Relaxed structures from a DFT study of O at the (10-11)[1-210] symmetric tilt grain boundary in hcp Ru

They can include metastable forms and reference structures, such as a clean host or a free molecule. Learned potentials proposed many of the starting structures, and made any amorphous part.

A slab (ORu140), relaxed in r2SCAN with the first 20 atoms held:
141
Lattice="6.7603 -4.8633 0 6.7603 4.8633 0 0 0 39.89" pbc="T T F"
Ru 7.432 -4.081 17.035
Ru 3.376 0.782 17.035
Ru 6.08 0.782 17.035
Ru 8.784 0.782 17.035
Ru 11.488 0.782 17.035
Ru 6.08 -2.662 18.92
Ru 8.784 -2.662 18.92
Ru 2.024 -0.418 18.92
Ru 4.728 -0.418 18.92
Ru 7.432 -0.418 18.92
Ru 10.136 -0.418 18.92
Ru 12.84 -0.418 18.92
Ru 4.728 2.201 18.92
Ru 7.432 2.201 18.92
Ru 10.136 2.201 18.92
Ru 7.432 -4.086 20.806
Ru 3.376 0.777 20.806
Ru 6.08 0.777 20.806
Ru 8.784 0.777 20.806
Ru 11.488 0.777 20.806
Ru 2.024 -0.715 6.503
Ru 4.728 -0.715 6.503
Ru 7.432 -0.715 6.503
Ru 10.136 -0.715 6.503
Ru 6.08 4.148 6.503
Ru 4.727 -3.372 6.783
Ru 7.431 -3.372 6.783
Ru 3.375 1.491 6.783
Ru 6.079 1.491 6.783
Ru 8.783 1.491 6.783
Ru 3.375 -1.838 8.44
Ru 6.079 -1.838 8.439
Ru 8.783 -1.838 8.44
Ru 4.727 3.025 8.439
Ru 7.431 3.025 8.44
Ru 2.022 0.399 8.764
Ru 4.726 0.399 8.764
Ru 7.43 0.399 8.764
Ru 10.134 0.399 8.764
Ru 12.838 0.399 8.764
Ru 4.727 -2.983 10.515
Ru 7.431 -2.983 10.515
Ru 3.375 1.881 10.515
Ru 6.079 1.881 10.515
Ru 8.783 1.881 10.515
Ru 3.376 -0.739 10.854
Ru 6.08 -0.739 10.854
Ru 8.784 -0.739 10.854
Ru 11.488 -0.739 10.854
Ru 7.432 4.124 10.854
Ru 6.08 -4.107 12.552
Ru 2.024 0.756 12.553
Ru 4.728 0.756 12.553
Ru 7.432 0.756 12.553
Ru 10.136 0.756 12.553
Ru 4.727 -1.863 12.903
Ru 7.432 -1.863 12.903
Ru 10.136 -1.863 12.903
Ru 6.08 3 12.903
Ru 8.784 3 12.903
Ru 0.672 -0.379 14.626
Ru 3.376 -0.379 14.626
Ru 6.08 -0.379 14.626
Ru 8.784 -0.379 14.626
Ru 11.488 -0.379 14.626
Ru 6.08 -2.996 14.941
Ru 8.784 -2.996 14.941
Ru 4.728 1.868 14.941
Ru 7.432 1.867 14.941
Ru 10.136 1.868 14.941
Ru 4.727 -1.507 16.642
Ru 7.431 -1.507 16.642
Ru 10.136 -1.507 16.642
Ru 6.079 3.356 16.642
Ru 8.784 3.356 16.642
Ru 4.727 -1.509 21.198
Ru 7.432 -1.509 21.198
Ru 10.135 -1.508 21.198
Ru 6.079 3.355 21.198
Ru 8.784 3.355 21.198
Ru 6.08 -2.999 22.898
Ru 8.784 -2.998 22.898
Ru 4.728 1.865 22.896
Ru 7.432 1.865 22.895
Ru 10.136 1.865 22.897
Ru 0.671 -0.381 23.217
Ru 3.375 -0.382 23.219
Ru 6.079 -0.382 23.218
Ru 8.784 -0.382 23.218
Ru 11.488 -0.382 23.219
Ru 4.727 -1.868 24.939
Ru 7.431 -1.87 24.936
Ru 10.136 -1.868 24.939
Ru 6.08 2.995 24.938
Ru 8.783 2.995 24.938
Ru 6.078 -4.111 25.283
Ru 2.024 0.752 25.283
Ru 4.727 0.752 25.283
Ru 7.431 0.751 25.283
Ru 10.135 0.752 25.283
Ru 3.377 -0.739 26.991
Ru 6.078 -0.74 26.995
Ru 8.784 -0.74 26.995
Ru 11.486 -0.74 26.992
Ru 7.431 4.127 26.989
Ru 4.726 -2.988 27.334
Ru 7.431 -2.979 27.335
Ru 3.376 1.876 27.335
Ru 6.081 1.878 27.335
Ru 8.781 1.878 27.334
Ru 2.022 0.385 29.042
Ru 4.725 0.384 29.032
Ru 7.431 0.391 29.035
Ru 10.137 0.384 29.032
Ru 12.841 0.385 29.042
Ru 3.372 -1.863 29.381
Ru 6.08 -1.863 29.388
Ru 8.781 -1.863 29.388
Ru 4.729 3 29.382
Ru 7.431 3.011 29.374
Ru 7.43 -3.353 31.134
Ru 4.73 -3.331 31.126
Ru 3.37 1.532 31.127
Ru 6.072 1.522 31.132
Ru 8.788 1.523 31.132
Ru 7.431 -0.71 31.41
Ru 2.031 -0.715 31.45
Ru 4.721 -0.704 31.451
Ru 10.141 -0.703 31.45
Ru 6.07 4.147 31.45
Ru 3.368 -2.253 33.112
Ru 6.089 -2.256 33.148
Ru 8.77 -2.256 33.148
Ru 4.733 2.611 33.113
Ru 7.431 2.633 33.083
Ru 0.67 0.361 33.401
Ru 3.376 0.424 33.384
Ru 6.037 0.372 33.429
Ru 8.825 0.372 33.429
Ru 11.485 0.423 33.384
O 7.434 -0.878 34.287

A slab (ORu140), relaxed in r2SCAN with the first 20 atoms held:
141
Lattice="6.7603 -4.8633 0 6.7603 4.8633 0 0 0 39.89" pbc="T T F"
Ru 7.432 -4.081 17.035
Ru 3.376 0.782 17.035
Ru 6.08 0.782 17.035
Ru 8.784 0.782 17.035
Ru 11.488 0.782 17.035
Ru 6.08 -2.662 18.92
Ru 8.784 -2.662 18.92
Ru 2.024 -0.418 18.92
Ru 4.728 -0.418 18.92
Ru 7.432 -0.418 18.92
Ru 10.136 -0.418 18.92
Ru 12.84 -0.418 18.92
Ru 4.728 2.201 18.92
Ru 7.432 2.201 18.92
Ru 10.136 2.201 18.92
Ru 7.432 -4.086 20.806
Ru 3.376 0.777 20.806
Ru 6.08 0.777 20.806
Ru 8.784 0.777 20.806
Ru 11.488 0.777 20.806
Ru 2.024 -0.716 6.502
Ru 4.728 -0.716 6.503
Ru 7.432 -0.716 6.503
Ru 10.136 -0.716 6.502
Ru 6.08 4.147 6.503
Ru 4.727 -3.373 6.782
Ru 7.431 -3.373 6.782
Ru 3.375 1.49 6.782
Ru 6.079 1.49 6.782
Ru 8.783 1.49 6.782
Ru 3.375 -1.839 8.439
Ru 6.079 -1.839 8.439
Ru 8.783 -1.839 8.439
Ru 4.727 3.025 8.439
Ru 7.431 3.025 8.439
Ru 2.022 0.398 8.764
Ru 4.726 0.398 8.764
Ru 7.43 0.398 8.764
Ru 10.134 0.398 8.764
Ru 12.838 0.398 8.764
Ru 4.727 -2.983 10.515
Ru 7.431 -2.983 10.515
Ru 3.375 1.88 10.515
Ru 6.079 1.88 10.515
Ru 8.783 1.88 10.515
Ru 3.376 -0.739 10.854
Ru 6.08 -0.74 10.854
Ru 8.784 -0.739 10.854
Ru 11.488 -0.74 10.854
Ru 7.432 4.124 10.854
Ru 6.08 -4.107 12.552
Ru 2.023 0.756 12.552
Ru 4.728 0.756 12.552
Ru 7.432 0.756 12.552
Ru 10.136 0.756 12.552
Ru 4.727 -1.864 12.903
Ru 7.431 -1.864 12.903
Ru 10.136 -1.864 12.903
Ru 6.079 2.999 12.903
Ru 8.784 3 12.903
Ru 0.671 -0.38 14.626
Ru 3.376 -0.38 14.626
Ru 6.08 -0.38 14.626
Ru 8.784 -0.38 14.626
Ru 11.488 -0.38 14.626
Ru 6.08 -2.996 14.941
Ru 8.784 -2.996 14.941
Ru 4.728 1.867 14.941
Ru 7.432 1.867 14.941
Ru 10.136 1.867 14.941
Ru 4.727 -1.507 16.642
Ru 7.431 -1.507 16.642
Ru 10.135 -1.507 16.642
Ru 6.079 3.356 16.642
Ru 8.784 3.356 16.642
Ru 4.728 -1.509 21.198
Ru 7.432 -1.509 21.197
Ru 10.136 -1.509 21.197
Ru 6.08 3.354 21.198
Ru 8.784 3.355 21.198
Ru 6.08 -2.999 22.897
Ru 8.785 -2.998 22.898
Ru 4.729 1.864 22.897
Ru 7.432 1.864 22.896
Ru 10.137 1.864 22.896
Ru 0.672 -0.383 23.218
Ru 3.376 -0.383 23.218
Ru 6.08 -0.382 23.218
Ru 8.784 -0.382 23.218
Ru 11.488 -0.382 23.218
Ru 4.729 -1.869 24.939
Ru 7.434 -1.87 24.938
Ru 10.135 -1.87 24.938
Ru 6.08 2.995 24.94
Ru 8.784 2.993 24.938
Ru 6.08 -4.112 25.284
Ru 2.024 0.75 25.283
Ru 7.432 0.75 25.284
Ru 4.728 0.751 25.284
Ru 10.136 0.75 25.284
Ru 3.377 -0.74 26.99
Ru 6.08 -0.742 26.993
Ru 8.785 -0.742 26.995
Ru 11.488 -0.742 26.993
Ru 7.432 4.123 26.99
Ru 4.727 -2.987 27.334
Ru 7.432 -2.985 27.335
Ru 3.376 1.878 27.335
Ru 6.081 1.876 27.335
Ru 8.784 1.874 27.337
Ru 2.024 0.386 29.037
Ru 4.728 0.384 29.035
Ru 7.431 0.381 29.041
Ru 10.138 0.382 29.041
Ru 12.841 0.384 29.035
Ru 3.373 -1.86 29.377
Ru 6.083 -1.861 29.386
Ru 8.784 -1.864 29.391
Ru 4.724 3.002 29.386
Ru 7.434 3.002 29.377
Ru 4.723 -3.344 31.129
Ru 7.443 -3.343 31.129
Ru 3.364 1.52 31.128
Ru 6.083 1.519 31.129
Ru 8.783 1.518 31.101
Ru 2.024 -0.721 31.445
Ru 4.726 -0.717 31.446
Ru 6.081 4.146 31.445
Ru 7.433 -0.713 31.452
Ru 10.134 -0.713 31.451
Ru 3.379 -2.263 33.112
Ru 6.058 -2.249 33.09
Ru 4.749 2.614 33.089
Ru 7.43 2.599 33.111
Ru 8.784 -2.344 33.261
Ru 0.659 0.375 33.386
Ru 3.388 0.376 33.386
Ru 6.05 0.403 33.381
Ru 11.518 0.403 33.381
Ru 8.784 0.468 33.485
O 8.781 -1.055 34.622
